Relaxed structures from a DFT study of these cases:
- a Ga vacancy with added 2 H near the interface of amorphous SiO2 on amorphous InGaZnO4 (model 2)
- a Ga vacancy near the interface of amorphous SiO2 on amorphous InGaZnO4 (model 2)

They can include metastable forms and reference structures, such as a clean host or a free molecule. Learned potentials proposed many of the starting structures, and made any amorphous part.

A periodic cell (Ga19H2In20O150Si35Zn20, charge +1), relaxed in r2SCAN:
246
Lattice="11 0 0 0 11 0 0 0 26.7144" pbc="T T T"
In 8.364 5.748 0.056
In 0 9.048 0.09
Zn 9.016 1.177 0.232
O 6.977 1.439 0.167
O 3.522 9.073 0.162
O 7.237 3.934 0.536
Zn 10.721 3.529 0.619
O 6.7 6.894 0.745
O 6.805 9.473 0.918
Zn 5.88 0.147 0.957
O 9.739 10.577 1.039
Ga 2.548 10.535 1.124
Zn 2.66 7.581 1.248
O 9.749 7.862 1.346
Zn 2.35 2.567 1.718
O 3.942 6.248 1.696
O 4.23 0.064 1.813
O 9.535 2.418 1.797
O 1.445 9.196 1.835
O 1.012 4.086 2.029
O 9.066 5.345 2.08
O 1.629 0.866 2.2
Zn 10.703 6.558 2.346
In 8.473 9.236 2.297
Zn 10.559 0.75 2.467
In 7.883 3.441 2.582
In 5.71 6.66 2.587
O 3.504 3.324 2.999
O 1.478 6.852 2.953
In 2.822 5.254 3.193
O 6.595 2.021 3.395
O 7.454 7.645 3.463
Ga 4.564 10.271 3.475
O 6.741 5.069 3.636
O 8.958 10.841 3.565
Ga 1.613 8.609 3.655
O 3.524 8.773 3.73
In 0.053 3.628 3.809
Ga 8.479 5.989 3.825
O 6.371 10.193 3.768
Zn 4.801 2.401 4.039
O 0.133 1.643 4.248
Zn 1.918 0.875 4.312
O 9.128 4.061 4.401
O 4.428 6.261 4.418
O 10.054 6.735 4.42
O 3.862 0.624 4.521
Ga 7.335 0.681 4.453
O 0.883 10.037 4.639
O 1.53 4.661 5.09
Zn 6.875 8.672 5.124
Zn 10.085 0.079 5.183
Ga 5.723 5.143 5.319
Ga 3.711 7.723 5.457
O 1.78 7.807 5.548
O 4.559 3.65 5.631
O 8.634 1.309 5.679
O 5.037 9.008 5.988
In 0.237 6.352 6.103
O 6.645 6.721 6.114
O 8.305 9.575 6.093
O 6.181 0.997 6.216
O 2.325 1.837 6.235
Ga 2.756 3.649 6.162
In 9.006 3.238 6.411
O 7.028 4.216 6.401
In 4.323 0.061 6.535
Ga 1.085 9.493 6.484
O 10.996 0.008 6.946
O 3.943 6.682 7.028
O 9.533 5.297 7.102
Zn 7.809 0.39 7.325
Zn 6.079 2.727 7.27
Ga 7.723 5.782 7.32
O 2.681 9.912 7.28
Ga 0.916 1.519 7.431
O 10.853 3.012 7.425
O 10.842 8.345 7.435
Zn 5.571 7.699 7.488
Ga 9.021 8.835 7.58
O 2.752 4.176 7.915
O 7.972 2.275 8.141
O 1.012 6.117 8.152
O 8.198 7.381 8.348
Ga 2.929 6.017 8.388
O 4.613 0.415 8.598
Zn 10.917 4.55 8.606
O 8.329 10.116 8.788
O 5.287 3.079 9.015
O 1.759 1.52 9.081
Zn 3.265 2.794 9.143
O 7.169 5.218 9.06
O 5.409 8.557 9.116
Ga 0.614 7.811 9.218
In 3.585 9.611 9.155
O 2.526 7.706 9.532
Ga 8.611 2.678 9.806
O 4.151 5.75 9.817
Ga 8.681 6.162 9.822
Ga 5.635 4.663 9.944
O 0.45 9.565 10.018
Zn 9.788 10.579 10.031
O 10.009 1.508 10.074
O 9.477 4.372 10.139
O 10.302 7.045 10.243
In 5.394 1.289 10.34
In 7.022 8.923 10.312
Ga 0.726 1.963 10.511
O 0.982 3.808 10.857
O 3.762 2.384 11.009
O 7.372 2.099 11.085
O 3.448 10.413 11.057
Ga 3.693 7.008 11.157
O 7.854 7.106 11.182
H 1.817 4.011 11.327
O 6.071 10.566 11.332
O 8.716 9.731 11.525
In 1.521 10.066 11.726
O 5.913 4.724 11.758
H 3.506 2.715 11.917
Zn 10.505 4.697 11.925
O 5.267 7.815 11.931
O 0.892 1.05 12.07
O 2.755 5.805 12.296
In 9.632 7.948 12.251
O 2.681 8.232 12.255
In 7.575 0.33 12.524
Zn 6.948 3.369 12.654
In 6.698 6.388 12.8
In 4.407 9.607 12.8
O 10.724 6.306 12.873
O 2.751 3.351 13.193
Zn 1.43 7.021 13.18
O 0.336 9.008 13.302
O 6.213 1.844 13.503
O 8.123 4.721 13.489
O 10.376 3.477 13.589
O 9.037 0.712 13.813
In 1.049 2.189 13.757
O 8.168 7.583 13.825
O 2.482 10.433 13.769
In 3.481 5.007 14.116
O 5.689 10.479 14.164
O 5.299 6.147 14.407
Si 1.174 9.826 14.486
Si 9.203 4.095 14.566
Si 5.652 0.989 14.772
O 0.214 0.044 14.981
O 2.194 6.431 15.06
Si 9.572 10.986 15.124
O 4.177 1.487 15.227
O 8.967 9.51 15.314
O 8.32 3.021 15.4
Si 8.177 8.114 15.356
O 1.708 2.57 15.597
O 4.04 8.185 15.561
O 9.859 5.019 15.745
Si 5.314 7.186 15.689
O 1.465 8.862 15.735
O 6.605 8.12 15.777
Si 2.542 7.697 16.026
O 6.635 1.148 16.06
Si 3.205 2.427 16.097
O 3.942 3.965 16.111
O 9.239 0.8 16.471
Si 8.029 1.863 16.487
O 8.894 7.249 16.497
O 5.13 6.203 16.959
Si 9.401 5.839 17.076
Si 4.678 4.721 17.405
O 3.108 1.94 17.615
O 2.582 7.478 17.61
O 5.933 3.854 17.86
O 8.221 5.082 17.884
O 8.03 2.436 17.993
O 10.554 6.151 18.166
O 0.726 0.769 18.395
Si 7.419 3.831 18.513
O 3.644 4.802 18.618
Si 1.998 1.755 18.768
Si 2.59 7.895 19.175
O 1.386 3.167 19.257
O 9.854 9.764 19.272
O 3.008 9.432 19.439
Si 10.851 0.036 19.564
Si 10.865 6.538 19.718
O 1.135 7.528 19.75
O 2.897 1.06 19.926
O 3.651 7.013 19.996
O 7.395 3.858 20.124
Si 3.81 5.422 20.118
O 9.936 1.124 20.368
O 0.148 5.143 20.515
O 9.703 7.414 20.455
Si 2.57 10.586 20.5
Si 9.297 8.976 20.625
O 0.972 10.487 20.611
Si 1.271 3.976 20.656
O 5.277 5.219 20.688
O 2.68 4.702 21.012
O 7.707 9.033 20.998
Si 6.51 4.446 21.354
Si 9.408 0.58 21.811
O 1.002 2.858 21.796
O 7.785 0.529 21.92
O 9.837 9.967 21.856
O 3.204 10.481 21.957
O 7.357 5.486 22.226
Si 7.247 10.006 22.244
O 5.881 3.261 22.256
O 5.656 9.877 22.34
O 10.052 1.511 22.96
Si 4.396 10.616 23.014
Si 0.472 2.265 23.191
O 4.858 1.117 23.376
O 9.617 4.973 23.407
O 8.841 7.396 23.39
Si 8.261 5.875 23.505
Si 5.303 2.641 23.61
O 7.84 9.72 23.739
O 1.392 1.22 24.05
O 3.952 3.379 24.193
O 0.484 3.485 24.242
O 0.929 6.021 24.302
Si 8.874 8.659 24.403
O 3.877 9.928 24.376
Si 10.776 4.896 24.503
O 6.452 2.808 24.758
O 3.208 7.365 24.833
O 7.527 5.622 24.895
O 10.299 9.193 24.879
Si 2.046 6.388 25.413
Si 3.995 8.679 25.382
O 5.58 8.344 25.469
Si 1.202 1.281 25.671
Si 3.46 3.537 25.722
O 8.168 8.152 25.81
O 2.747 4.971 25.933
O 10.22 4.913 26.053
O 10.781 1.843 26.214
O 2.375 2.377 26.276
O 1.522 10.827 26.3
Si 6.357 2.896 26.375
O 1.292 7.16 26.622
Si 6.74 8.244 26.556
O 4.755 3.181 26.681

A periodic cell (Ga19H2In20O150Si35Zn20, charge +1), relaxed in r2SCAN:
246
Lattice="11 0 0 0 11 0 0 0 26.7144" pbc="T T T"
In 8.394 5.784 0.09
In 10.98 9.033 0.052
O 3.504 9.069 0.127
Zn 9.016 1.159 0.227
O 6.98 1.458 0.153
Zn 10.719 3.515 0.614
O 7.231 3.962 0.555
O 6.71 6.915 0.751
Zn 5.869 0.17 0.927
O 6.771 9.482 0.925
O 9.734 10.545 0.999
Ga 2.528 10.528 1.086
Zn 2.653 7.575 1.219
O 9.724 7.806 1.291
Zn 2.354 2.563 1.716
O 3.937 6.262 1.698
O 4.216 0.054 1.775
O 9.528 2.414 1.798
O 1.445 9.175 1.811
O 1.006 4.083 2.027
O 9.058 5.333 2.108
O 1.612 0.86 2.15
In 8.479 9.219 2.261
Zn 10.551 0.73 2.432
Zn 10.692 6.553 2.351
In 7.873 3.44 2.587
In 5.707 6.668 2.589
O 3.514 3.341 2.981
O 1.461 6.839 2.971
In 2.814 5.255 3.188
O 6.571 2.013 3.371
Ga 4.527 10.29 3.445
O 7.439 7.654 3.479
O 8.895 10.815 3.54
Ga 1.61 8.601 3.633
O 6.722 5.077 3.663
In 0.031 3.608 3.792
Ga 8.46 5.991 3.837
O 3.51 8.787 3.765
O 6.303 10.184 3.837
Zn 4.793 2.42 4.042
Zn 1.885 0.831 4.234
O 0.132 1.637 4.254
Ga 7.336 0.664 4.398
O 9.118 4.063 4.415
O 4.407 6.28 4.419
O 10.029 6.75 4.431
O 3.818 0.652 4.471
O 0.858 10.016 4.596
Zn 10.049 0.123 5.142
O 1.506 4.633 5.117
Zn 6.815 8.672 5.152
Ga 5.683 5.168 5.34
Ga 3.682 7.722 5.48
O 4.531 3.662 5.648
O 1.754 7.801 5.569
O 8.564 1.327 5.659
In 0.226 6.323 6.083
O 4.975 9.006 6.105
O 8.216 9.589 6.146
Ga 2.731 3.626 6.192
O 6.589 6.743 6.167
O 6.092 1.031 6.269
O 2.355 1.803 6.3
In 8.969 3.221 6.408
O 6.999 4.233 6.419
Ga 1.01 9.478 6.434
In 4.242 0.127 6.495
O 10.926 10.973 6.932
O 3.914 6.605 7.02
O 9.507 5.281 7.115
O 2.596 9.981 7.22
Zn 7.755 0.376 7.279
Zn 6.045 2.749 7.268
Ga 7.696 5.785 7.327
Ga 0.885 1.455 7.409
O 10.819 2.95 7.44
O 10.799 8.333 7.451
Zn 5.471 7.691 7.563
Ga 8.977 8.841 7.598
O 2.733 4.09 7.979
O 0.998 6.081 8.132
O 7.942 2.253 8.167
Ga 2.902 5.941 8.388
O 8.161 7.38 8.365
O 4.507 0.485 8.64
Zn 10.921 4.516 8.559
O 8.253 10.1 8.829
O 1.714 1.371 9.081
Zn 3.285 2.582 9.088
O 5.278 3.111 9.058
O 7.176 5.203 9.092
In 3.412 9.762 9.091
Ga 0.61 7.795 9.185
O 5.207 8.432 9.304
O 2.51 7.731 9.414
Ga 8.645 2.686 9.79
O 4.172 5.791 9.812
Ga 8.701 6.162 9.797
Ga 5.636 4.694 9.976
O 0.447 9.558 10.049
Zn 9.759 10.562 10.016
O 10 1.484 10.127
O 9.513 4.374 10.114
O 10.324 7.032 10.241
In 5.549 1.351 10.285
In 6.972 8.944 10.387
Ga 0.725 1.94 10.496
Ga 4.056 7.446 10.727
O 1.029 3.765 10.864
O 3.698 2.025 11.003
O 7.427 2.161 11.113
O 3.402 9.59 11.149
O 7.889 7.092 11.172
O 6.066 10.643 11.324
H 1.837 3.882 11.453
O 8.704 9.737 11.541
H 3.598 2.648 11.756
O 5.853 4.742 11.821
In 1.501 10.073 11.761
Zn 10.547 4.715 11.851
O 5.476 7.953 11.971
O 0.999 1.072 12.082
In 9.66 7.963 12.2
O 3.122 6.626 12.264
In 7.597 0.337 12.553
Zn 6.981 3.397 12.663
In 6.781 6.4 12.814
O 2.682 3.701 12.886
O 10.696 6.293 12.872
In 4.413 9.475 13.045
O 2.799 7.842 13.053
O 0.316 9.049 13.269
O 6.277 1.864 13.52
O 10.393 3.521 13.546
O 8.13 4.745 13.514
In 1.177 2.404 13.63
O 9.112 0.686 13.812
Zn 1.146 6.923 13.773
O 8.232 7.607 13.834
O 2.51 10.339 13.774
In 3.624 5.154 13.879
O 5.754 10.506 14.205
O 5.372 6.211 14.409
Si 1.175 9.78 14.496
Si 9.243 4.12 14.558
Si 5.693 1.029 14.787
O 0.271 10.973 15.086
Si 9.629 10.99 15.148
O 4.192 1.511 15.165
O 2.313 6.251 15.236
O 8.384 3.039 15.404
Si 8.226 8.13 15.366
O 9.007 9.522 15.353
O 1.787 2.683 15.483
O 4.085 8.185 15.617
O 1.45 8.664 15.631
O 9.918 5.048 15.729
Si 5.381 7.203 15.727
O 6.653 8.157 15.787
Si 3.254 2.495 16.043
O 6.652 1.212 16.086
O 4.063 3.975 16.063
Si 2.614 7.625 16.081
O 9.265 0.815 16.477
Si 8.072 1.892 16.498
O 8.927 7.248 16.502
O 5.211 6.208 16.977
Si 9.456 5.847 17.081
Si 4.737 4.715 17.385
O 3.097 1.972 17.544
O 2.616 7.532 17.665
O 5.989 3.872 17.895
O 8.29 5.083 17.898
O 8.086 2.455 18.006
O 10.621 6.177 18.153
O 0.744 0.767 18.351
Si 7.476 3.844 18.54
O 3.668 4.812 18.572
Si 2.009 1.768 18.711
O 1.381 3.167 19.218
Si 2.631 7.906 19.242
O 9.892 9.76 19.24
Si 10.872 0.047 19.532
O 3.063 9.433 19.512
Si 10.898 6.546 19.721
O 1.171 7.532 19.797
O 2.93 1.079 19.854
O 3.692 6.991 20.018
Si 3.836 5.393 20.089
O 7.464 3.87 20.151
O 9.943 1.131 20.32
O 9.719 7.418 20.431
O 0.163 5.139 20.502
Si 2.597 10.639 20.501
Si 1.28 3.962 20.627
O 5.3 5.162 20.649
Si 9.314 8.982 20.593
O 0.999 10.53 20.589
O 2.698 4.675 20.971
O 7.721 9.04 20.952
Si 6.529 4.426 21.362
Si 9.409 0.59 21.763
O 1.012 2.846 21.767
O 9.849 9.981 21.815
O 7.786 0.537 21.855
O 3.216 10.612 21.965
O 5.899 3.226 22.244
Si 7.248 10.017 22.194
O 7.314 5.484 22.266
O 5.653 9.89 22.281
O 10.043 1.52 22.916
Si 4.424 10.633 23.012
Si 0.466 2.264 23.164
O 4.941 1.096 23.45
O 9.593 4.988 23.41
O 8.802 7.412 23.373
Si 8.24 5.89 23.526
Si 5.338 2.642 23.623
O 7.839 9.748 23.69
O 1.378 1.221 24.027
O 3.967 3.366 24.178
O 0.463 3.484 24.21
O 0.919 6.011 24.285
O 3.881 9.898 24.334
Si 8.857 8.682 24.377
Si 10.76 4.893 24.495
O 6.482 2.87 24.762
O 3.201 7.348 24.807
O 10.298 9.185 24.834
O 7.538 5.66 24.936
Si 2.04 6.374 25.393
Si 3.987 8.663 25.356
O 5.569 8.328 25.46
Si 1.195 1.276 25.65
Si 3.462 3.526 25.705
O 8.148 8.219 25.795
O 2.745 4.959 25.91
O 10.222 4.904 26.052
O 10.777 1.842 26.2
O 2.376 2.367 26.251
O 1.511 10.815 26.26
Si 6.366 2.925 26.379
O 1.287 7.146 26.602
Si 6.726 8.259 26.551
O 4.755 3.18 26.669

A periodic cell (Ga19H2In20O150Si35Zn20, charge +1), relaxed in r2SCAN:
246
Lattice="11 0 0 0 11 0 0 0 26.7144" pbc="T T T"
In 8.36 5.813 0.095
In 10.975 9.047 0.075
O 3.463 9.107 0.069
O 6.973 1.471 0.184
Zn 9.01 1.185 0.252
Zn 10.705 3.548 0.636
O 7.221 3.975 0.561
O 6.631 6.922 0.725
O 6.77 9.495 0.912
Zn 5.869 0.183 0.965
O 9.726 10.566 1.008
Ga 2.524 10.54 1.104
Zn 2.66 7.596 1.216
O 9.709 7.83 1.305
Zn 2.344 2.572 1.745
O 3.929 6.276 1.709
O 4.213 0.043 1.796
O 9.531 2.431 1.817
O 1.448 9.18 1.822
O 1.005 4.094 2.039
O 9.048 5.357 2.11
O 1.614 0.866 2.172
In 8.465 9.256 2.27
Zn 10.685 6.584 2.366
Zn 10.554 0.746 2.46
In 7.882 3.464 2.6
In 5.702 6.673 2.606
O 3.51 3.346 3.006
O 1.458 6.85 2.977
In 2.817 5.269 3.202
O 6.598 2.037 3.404
O 7.445 7.664 3.468
Ga 4.557 10.285 3.472
Ga 1.628 8.61 3.649
O 8.938 10.831 3.565
O 6.74 5.088 3.679
O 3.533 8.774 3.727
In 0.049 3.627 3.819
O 6.358 10.218 3.779
Ga 8.472 6.01 3.857
Zn 4.809 2.425 4.053
Zn 1.919 0.853 4.265
O 0.16 1.658 4.276
Ga 7.37 0.689 4.431
O 9.135 4.089 4.434
O 4.432 6.27 4.437
O 3.857 0.648 4.505
O 10.04 6.767 4.453
O 0.917 10.037 4.637
O 1.526 4.658 5.13
Zn 6.865 8.701 5.124
Zn 10.101 0.124 5.17
Ga 5.725 5.161 5.364
Ga 3.716 7.733 5.465
O 4.566 3.666 5.644
O 1.792 7.807 5.564
O 8.623 1.346 5.681
O 5.026 9.026 5.989
In 0.255 6.357 6.107
O 8.271 9.585 6.137
Ga 2.769 3.645 6.184
O 6.656 6.734 6.17
O 6.158 1.007 6.283
O 2.368 1.825 6.298
In 9.003 3.25 6.431
In 4.294 0.098 6.526
O 7.025 4.231 6.478
Ga 1.099 9.498 6.479
O 3.962 6.69 7.045
O 10.996 10.988 6.966
O 9.541 5.316 7.157
Zn 7.828 0.39 7.293
Zn 6.113 2.712 7.336
O 2.692 9.909 7.295
Ga 0.912 1.504 7.423
Ga 7.72 5.794 7.386
O 10.865 8.327 7.447
O 10.843 2.995 7.473
Zn 5.558 7.749 7.506
Ga 9.056 8.846 7.579
O 2.815 4.117 7.962
O 8.025 2.268 8.199
O 1.069 6.112 8.179
Ga 2.982 5.962 8.394
O 8.227 7.417 8.408
O 4.45 0.604 8.614
Zn 10.941 4.563 8.593
O 8.415 10.152 8.803
Zn 3.374 2.548 9.005
O 1.71 1.492 9.104
O 5.366 3.085 9.112
O 5.48 8.756 9.063
O 7.196 5.25 9.159
Ga 0.663 7.812 9.219
In 3.588 9.673 9.175
O 2.562 7.743 9.575
Ga 8.637 2.731 9.845
O 4.23 5.835 9.8
Ga 8.728 6.208 9.856
Ga 5.634 4.681 10.015
O 0.521 9.587 9.99
Zn 9.899 10.629 9.982
O 9.519 4.415 10.175
O 10.003 1.56 10.319
O 10.374 7.055 10.303
In 7.12 8.995 10.261
In 5.407 1.256 10.386
Ga 0.761 2.042 10.528
O 1.024 3.861 10.919
O 3.829 2.458 11.06
O 3.553 10.494 11.091
O 7.411 2.177 11.162
Ga 3.617 7.007 11.181
O 7.91 7.194 11.212
H 1.895 4.163 11.269
O 6.205 10.6 11.361
O 8.828 9.805 11.535
H 3.286 2.028 11.734
In 1.614 10.022 11.7
O 5.846 4.756 11.873
Zn 10.576 4.814 11.892
O 5.229 7.787 11.947
O 1.133 1.089 12.048
O 2.792 5.615 12.177
In 9.703 8.011 12.286
O 2.633 8.213 12.339
In 7.783 0.423 12.453
Zn 6.888 3.382 12.715
In 6.732 6.467 12.789
In 4.421 9.569 12.811
O 10.71 6.34 12.979
Zn 1.508 6.827 13.181
O 0.246 9.257 13.264
O 6.402 1.74 13.595
O 2.957 3.103 13.558
O 10.313 3.532 13.63
O 8.047 4.77 13.57
O 9.348 0.714 13.844
In 0.339 1.776 13.755
O 2.549 10.419 13.842
In 3.714 5.043 13.898
O 8.186 7.654 13.868
O 5.738 10.358 14.209
O 5.41 6.174 14.45
Si 1.238 9.765 14.468
Si 9.136 4.151 14.61
O 2.115 2.705 14.715
Si 5.797 0.842 14.821
O 2.339 6.262 15.039
Si 9.668 10.945 15.248
O 0.34 10.998 15.174
O 4.35 1.361 15.36
O 8.307 3.007 15.418
Si 8.175 8.127 15.409
O 8.922 9.562 15.407
O 4.046 8.138 15.633
O 1.425 8.655 15.608
O 9.829 5.014 15.806
Si 5.342 7.173 15.756
Si 3.302 2.43 15.862
O 6.626 8.11 15.891
Si 2.553 7.56 15.996
O 6.785 0.998 16.112
O 4.028 3.906 16.056
O 9.364 0.878 16.506
Si 8.086 1.864 16.535
O 8.946 7.281 16.53
O 5.145 6.149 16.995
O 2.426 2.026 17.109
Si 9.382 5.855 17.128
Si 4.703 4.653 17.386
O 2.489 7.386 17.59
O 5.95 3.78 17.86
O 8.168 5.118 17.907
O 8.091 2.458 18.026
O 10.534 6.113 18.222
O 0.489 0.73 18.308
Si 1.759 1.731 18.546
Si 7.424 3.832 18.545
O 3.632 4.669 18.571
O 1.258 3.11 19.209
Si 2.557 7.815 19.154
O 9.817 9.691 19.302
O 2.884 0.988 19.445
O 3.003 9.347 19.402
Si 10.765 10.998 19.568
Si 10.848 6.493 19.777
O 1.12 7.482 19.792
O 3.628 6.904 19.925
Si 3.784 5.315 20.07
O 7.401 3.847 20.151
Si 2.595 10.634 20.31
O 9.866 1.086 20.376
O 9.691 7.363 20.516
O 1.002 10.554 20.528
Si 1.22 3.891 20.635
O 0.121 5.085 20.551
O 5.243 5.126 20.66
Si 9.278 8.924 20.675
O 2.65 4.59 20.948
O 7.691 8.988 21.029
Si 6.48 4.402 21.378
O 3.294 10.76 21.739
Si 9.368 0.548 21.831
O 0.979 2.76 21.762
O 7.748 0.492 21.911
O 9.846 9.946 21.862
O 5.865 3.196 22.258
O 7.281 5.462 22.265
O 5.613 9.846 22.297
Si 7.203 9.976 22.252
Si 4.364 10.637 22.935
O 10.01 1.49 22.967
Si 0.438 2.236 23.188
O 9.572 4.983 23.407
O 8.766 7.395 23.38
O 4.902 1.065 23.462
Si 8.209 5.869 23.531
Si 5.308 2.611 23.644
O 7.808 9.723 23.74
O 1.36 1.21 24.053
O 3.944 3.345 24.193
O 0.448 3.489 24.19
O 3.729 9.84 24.184
O 0.902 6.009 24.294
Si 8.833 8.649 24.406
Si 10.739 4.893 24.497
O 6.458 2.839 24.775
O 3.205 7.319 24.811
O 7.506 5.629 24.935
O 10.272 9.15 24.857
Si 3.94 8.688 25.301
Si 2.027 6.369 25.403
O 5.543 8.434 25.424
Si 1.174 1.285 25.678
Si 3.447 3.521 25.723
O 8.114 8.165 25.808
O 2.722 4.95 25.919
O 10.192 4.91 26.048
O 10.76 1.873 26.206
O 2.366 2.361 26.269
O 1.473 10.824 26.29
Si 6.356 2.93 26.396
Si 6.678 8.276 26.542
O 1.284 7.153 26.608
O 4.745 3.189 26.683

A periodic cell (Ga19H2In20O150Si35Zn20, charge +2, net moment 1 μB), relaxed in r2SCAN:
246
Lattice="11 0 0 0 11 0 0 0 26.7144" pbc="T T T"
In 8.324 5.769 0.059
In 0.006 9.046 0.104
O 3.47 9.118 0.081
O 6.966 1.46 0.194
Zn 8.997 1.223 0.254
Zn 10.701 3.561 0.631
O 7.209 3.955 0.567
O 6.629 6.905 0.734
Zn 5.854 0.158 0.936
O 6.774 9.482 0.92
Ga 2.535 10.545 1.115
O 9.717 10.614 1.079
Zn 2.671 7.598 1.217
O 9.739 7.895 1.36
Zn 2.325 2.582 1.72
O 3.924 6.262 1.704
O 4.22 0.049 1.816
O 9.534 2.436 1.826
O 1.46 9.193 1.837
O 0.996 4.1 2.037
O 9.045 5.378 2.088
O 1.609 0.873 2.195
In 8.428 9.235 2.305
Zn 10.686 6.582 2.363
Zn 10.562 0.755 2.501
In 7.883 3.465 2.604
In 5.696 6.655 2.603
O 3.468 3.332 3.018
O 1.462 6.857 2.969
In 2.807 5.27 3.197
O 6.59 2.061 3.434
O 7.436 7.659 3.476
Ga 4.59 10.277 3.482
O 9.026 10.839 3.548
O 6.749 5.085 3.672
Ga 1.638 8.609 3.656
O 3.553 8.774 3.729
In 0.06 3.624 3.823
Ga 8.477 6.007 3.849
O 6.412 10.233 3.781
Zn 4.784 2.432 4.041
O 0.134 1.63 4.244
Zn 1.931 0.864 4.319
O 9.141 4.078 4.421
O 4.436 6.257 4.43
O 10.045 6.757 4.447
O 3.887 0.631 4.526
Ga 7.286 0.741 4.526
O 0.913 10.036 4.648
O 1.526 4.663 5.118
Zn 6.897 8.681 5.147
Zn 10.07 0.028 5.219
Ga 5.731 5.154 5.357
Ga 3.734 7.725 5.46
O 4.573 3.655 5.647
O 1.81 7.806 5.554
O 8.652 1.321 5.679
O 5.061 9.019 5.978
In 0.26 6.357 6.109
O 8.382 9.578 6.061
O 2.322 1.841 6.234
Ga 2.769 3.653 6.175
O 6.663 6.732 6.157
O 6.203 0.992 6.274
In 9.019 3.259 6.425
In 4.338 0.06 6.538
O 7.037 4.226 6.456
Ga 1.124 9.486 6.486
O 3.973 6.683 7.034
O 0.011 10.993 6.958
O 9.551 5.316 7.141
Zn 7.868 0.423 7.349
Zn 6.112 2.732 7.336
O 2.714 9.904 7.291
Ga 0.916 1.519 7.422
Ga 7.734 5.796 7.37
O 10.886 8.329 7.44
O 10.85 3.007 7.461
Zn 5.565 7.724 7.518
Ga 9.077 8.843 7.569
O 2.82 4.12 7.949
O 8.031 2.287 8.184
O 1.074 6.11 8.169
Ga 2.986 5.969 8.392
O 8.23 7.421 8.38
O 4.471 0.608 8.596
Zn 10.952 4.565 8.612
O 8.423 10.149 8.774
Zn 3.381 2.573 9.017
O 5.492 8.781 9.036
O 1.728 1.501 9.087
O 5.372 3.087 9.104
O 7.204 5.255 9.132
Ga 0.674 7.815 9.222
In 3.591 9.677 9.187
O 2.572 7.74 9.559
Ga 8.641 2.732 9.846
O 4.242 5.839 9.787
Ga 8.73 6.211 9.846
Ga 5.649 4.687 10.004
O 0.535 9.596 9.977
Zn 9.898 10.619 9.992
O 9.518 4.416 10.167
O 10.016 1.558 10.264
O 10.369 7.066 10.282
In 7.1 8.983 10.282
In 5.403 1.26 10.394
Ga 0.768 2.04 10.516
O 1.023 3.868 10.885
O 3.832 2.475 11.052
O 3.556 10.512 11.088
O 7.417 2.167 11.152
H 1.891 4.171 11.244
Ga 3.634 7 11.184
O 7.911 7.187 11.201
O 6.2 10.602 11.352
O 8.818 9.802 11.521
H 3.291 2.064 11.741
In 1.616 10.029 11.702
O 5.878 4.758 11.846
Zn 10.573 4.797 11.901
O 5.25 7.804 11.918
O 1.118 1.093 12.038
O 2.809 5.614 12.178
In 9.7 8.009 12.285
O 2.647 8.216 12.323
In 7.765 0.412 12.468
Zn 6.899 3.385 12.712
In 6.734 6.464 12.789
In 4.417 9.569 12.815
O 10.72 6.341 12.956
Zn 1.514 6.834 13.173
O 0.247 9.251 13.252
O 6.389 1.75 13.584
O 2.92 3.109 13.553
O 10.312 3.534 13.618
O 8.052 4.775 13.565
O 9.341 0.712 13.836
In 0.333 1.774 13.756
O 2.541 10.418 13.829
In 3.685 5.037 13.928
O 8.184 7.657 13.855
O 5.749 10.368 14.19
O 5.393 6.176 14.432
Si 1.23 9.765 14.464
Si 9.138 4.153 14.609
O 2.102 2.691 14.719
Si 5.792 0.852 14.815
O 2.318 6.271 15.039
O 0.331 -0.001 15.163
Si 9.658 10.945 15.244
O 4.34 1.358 15.348
O 8.31 3.004 15.406
Si 8.171 8.125 15.401
O 8.912 9.562 15.394
O 4.037 8.139 15.619
O 1.418 8.662 15.606
Si 5.332 7.171 15.744
O 9.832 5.014 15.803
Si 3.291 2.418 15.868
O 6.619 8.104 15.873
Si 2.544 7.567 15.998
O 6.78 1.006 16.102
O 4.01 3.9 16.055
O 9.359 0.878 16.501
Si 8.083 1.868 16.531
O 8.945 7.28 16.517
O 5.13 6.145 16.978
O 2.417 2.01 17.114
Si 9.377 5.856 17.125
Si 4.692 4.651 17.384
O 2.485 7.392 17.589
O 5.942 3.779 17.851
O 8.154 5.122 17.892
O 8.087 2.463 18.02
O 10.519 6.114 18.228
O 0.475 0.728 18.32
Si 7.416 3.836 18.537
Si 1.748 1.726 18.555
O 3.626 4.67 18.571
O 1.251 3.109 19.212
Si 2.547 7.818 19.155
O 9.803 9.689 19.322
O 2.992 9.348 19.406
O 2.871 0.988 19.459
Si 10.753 10.996 19.582
Si 10.84 6.492 19.782
O 1.11 7.483 19.79
O 3.618 6.905 19.926
O 7.395 3.855 20.143
Si 3.777 5.317 20.07
Si 2.583 10.631 20.317
O 9.854 1.08 20.396
O 9.687 7.359 20.535
O 0.991 10.552 20.541
Si 1.216 3.891 20.636
O 0.117 5.085 20.556
O 5.237 5.135 20.662
Si 9.273 8.918 20.694
O 2.647 4.587 20.951
O 7.687 8.976 21.057
Si 6.485 4.423 21.37
O 3.28 10.751 21.749
O 0.976 2.763 21.769
O 7.744 0.483 21.948
Si 9.363 0.541 21.851
O 9.839 9.939 21.889
O 7.298 5.495 22.236
O 5.881 3.225 22.274
O 5.605 9.842 22.315
Si 7.196 9.967 22.272
Si 4.356 10.642 22.937
O 10.009 1.487 22.984
Si 0.437 2.235 23.191
O 4.891 1.079 23.448
O 9.568 4.966 23.404
O 8.818 7.39 23.416
Si 8.217 5.872 23.514
Si 5.305 2.62 23.638
O 7.785 9.698 23.769
O 1.356 1.206 24.065
O 3.941 3.352 24.2
O 0.454 3.485 24.204
O 3.733 9.858 24.204
O 0.893 6.015 24.305
Si 8.831 8.65 24.432
Si 10.737 4.888 24.492
O 6.447 2.825 24.785
O 3.198 7.329 24.828
O 7.481 5.62 24.903
O 10.243 9.213 24.919
Si 3.941 8.696 25.306
Si 2.021 6.372 25.409
O 5.543 8.43 25.438
Si 1.162 1.285 25.682
Si 3.438 3.524 25.724
O 8.122 8.131 25.832
O 2.712 4.952 25.93
O 10.179 4.91 26.044
O 10.748 1.871 26.218
O 2.353 2.364 26.282
O 1.458 10.83 26.319
Si 6.337 2.914 26.399
Si 6.679 8.258 26.548
O 1.279 7.159 26.62
O 4.73 3.18 26.695
